Relaxed structures from a DFT study of B on Si's site next to a vacancy of O in Si2N2O (Cmc21)

They can include metastable forms, forms that only their symmetry keeps from distorting, and reference structures, such as a clean host or a free molecule. Many lattices were held, and may come from another functional. Learned potentials proposed many of the starting structures, and made any amorphous part.

A supercell with the defect (1 B, 64 N, 31 O and 63 Si atoms, charge +1), relaxed in r2SCAN:
159
Lattice="4.4423 8.2515 -9.7118 -4.4423 -8.2515 -9.7118 -13.327 -2.7505 0" pbc="T T T"
N -1.966 -0.651 -18.665
Si -11.761 -3.58 -17.006
Si -10.446 -0.826 -17.001
Si -7.296 -0.844 -16.978
Si -1.584 -0.806 -16.996
O -13.337 -3.886 -16.753
O -8.872 -1.138 -16.737
N -11.377 -2.068 -16.258
N -1.957 0.714 -16.264
N -6.378 -2.084 -16.224
N -2.509 -2.05 -16.244
N -6.907 0.676 -16.24
Si -10.459 -4.675 -14.583
Si -11.76 -1.905 -14.594
Si -2.873 -1.916 -14.57
Si -10.453 0.833 -14.576
Si -7.306 0.824 -14.566
Si -1.585 0.846 -14.586
Si -7.317 -4.674 -14.545
Si -6.018 -1.936 -14.546
O -8.894 -4.34 -14.318
O -4.446 -1.611 -14.304
O -8.878 1.156 -14.34
O -0.006 1.16 -14.339
N -10.813 -6.19 -13.816
N -11.392 -3.425 -13.839
N -6.403 -3.438 -13.776
N -2.48 -3.419 -13.815
N -10.827 -0.679 -13.821
N -6.946 -0.685 -13.814
N -1.954 -0.664 -13.823
N -6.381 2.068 -13.817
N -2.509 2.075 -13.815
Si -10.44 -6.347 -12.153
Si -11.801 -3.523 -12.194
Si -10.447 -0.815 -12.151
Si -7.277 -6.284 -12.055
Si -5.999 -3.577 -12.107
Si -2.853 -3.57 -12.145
Si -7.312 -0.832 -12.141
Si -1.603 -0.81 -12.147
Si -6.02 1.918 -12.139
Si -2.881 1.929 -12.142
Si -1.565 4.661 -12.146
Si 1.577 4.674 -12.14
O -13.348 -3.879 -11.893
O -4.42 -3.889 -11.898
O -8.886 -1.17 -11.893
O -4.449 1.593 -11.892
O 0.007 4.333 -11.895
O -8.873 -6.534 -11.835
N -15.257 -7.565 -11.392
N -11.348 -7.594 -11.391
N -10.915 -4.817 -11.404
N -11.396 -2.053 -11.393
N -6.376 -2.061 -11.393
N -2.499 -2.06 -11.382
N -10.815 0.686 -11.384
N -6.951 0.678 -11.39
N -1.959 0.69 -11.382
N -6.386 3.428 -11.39
N -2.501 3.432 -11.383
N 1.942 6.183 -11.383
N -6.81 -4.829 -11.216
Si -10.992 -4.762 -9.757
Si -16.173 -10.186 -9.718
Si -11.769 -7.512 -9.733
Si -14.902 -7.43 -9.719
Si -5.991 -7.415 -9.719
B -6.696 -4.782 -9.745
Si -6.036 -1.975 -9.72
Si -11.774 -1.861 -9.729
Si -2.882 -1.93 -9.708
Si -10.443 0.843 -9.711
Si -7.303 0.803 -9.714
Si -1.601 0.826 -9.707
Si -6.012 3.564 -9.716
Si -2.873 3.572 -9.708
Si -1.56 6.296 -9.713
Si 1.576 6.338 -9.711
O -13.316 -7.104 -9.491
O -4.416 -7.113 -9.477
O -8.872 1.14 -9.451
O -0.018 1.14 -9.466
O -4.443 3.902 -9.466
O 0.001 6.646 -9.46
O -4.462 -1.652 -9.449
N -15.246 -8.942 -8.965
N -10.886 -6.203 -8.958
N -6.825 -6.064 -9.011
N -6.397 -3.539 -9.013
N -2.483 -3.436 -8.959
N -10.832 -0.671 -8.952
N -6.955 -0.724 -8.967
N -6.372 2.046 -8.965
N -6.937 4.805 -8.963
N 1.959 4.832 -8.955
N -11.375 -8.968 -8.948
N -11.392 -3.395 -8.93
N -1.963 -0.682 -8.947
N -2.509 2.066 -8.943
N -1.936 4.8 -8.947
Si -7.275 -6.274 -7.351
Si -10.447 -6.325 -7.272
Si -6.021 -3.602 -7.315
Si -2.871 -3.583 -7.288
Si -10.456 -0.81 -7.274
Si -7.315 -0.841 -7.292
Si -1.594 -0.82 -7.27
Si -6.016 1.914 -7.29
Si -2.875 1.925 -7.267
Si -1.564 4.659 -7.271
Si 1.579 4.686 -7.282
O -8.864 -6.62 -7.195
Si -11.769 -3.556 -7.222
O -4.445 -3.921 -7.064
O -13.336 -3.903 -7.05
O -8.89 -1.167 -7.037
O -4.446 1.601 -7.016
O 0.011 4.337 -7.036
N -6.381 -2.086 -6.561
N -15.269 -7.57 -6.535
N -10.823 -4.813 -6.531
N -6.952 -4.806 -6.53
N -2.503 -2.074 -6.528
N -11.394 -2.047 -6.517
N -10.812 0.699 -6.528
N -6.943 0.67 -6.539
N -1.951 0.687 -6.503
N -6.4 3.423 -6.536
N -2.494 3.427 -6.505
Si -7.314 -4.669 -4.859
Si -6.007 -1.938 -4.882
Si -2.867 -1.922 -4.854
Si -10.444 0.838 -4.853
Si -7.305 0.817 -4.866
Si -10.457 -4.668 -4.844
Si -11.763 -1.905 -4.836
Si -1.586 0.845 -4.822
O -8.887 -4.337 -4.614
O -4.441 -1.601 -4.621
O -8.87 1.155 -4.601
O -0.008 1.169 -4.591
N -11.395 -3.43 -4.106
N -6.38 -3.436 -4.108
N -2.492 -3.431 -4.1
N -10.817 -0.674 -4.102
N -6.932 -0.695 -4.12
N -1.945 -0.68 -4.096
N -2.499 2.091 -4.038
Si -11.755 -3.58 -2.426
Si -7.295 -0.853 -2.45
Si -10.444 -0.825 -2.43
Si -1.573 -0.831 -2.426
O -13.327 -3.899 -2.175
O -8.869 -1.144 -2.182
N -11.365 -2.071 -1.68
N -6.375 -2.082 -1.675
N -1.944 0.672 -1.664
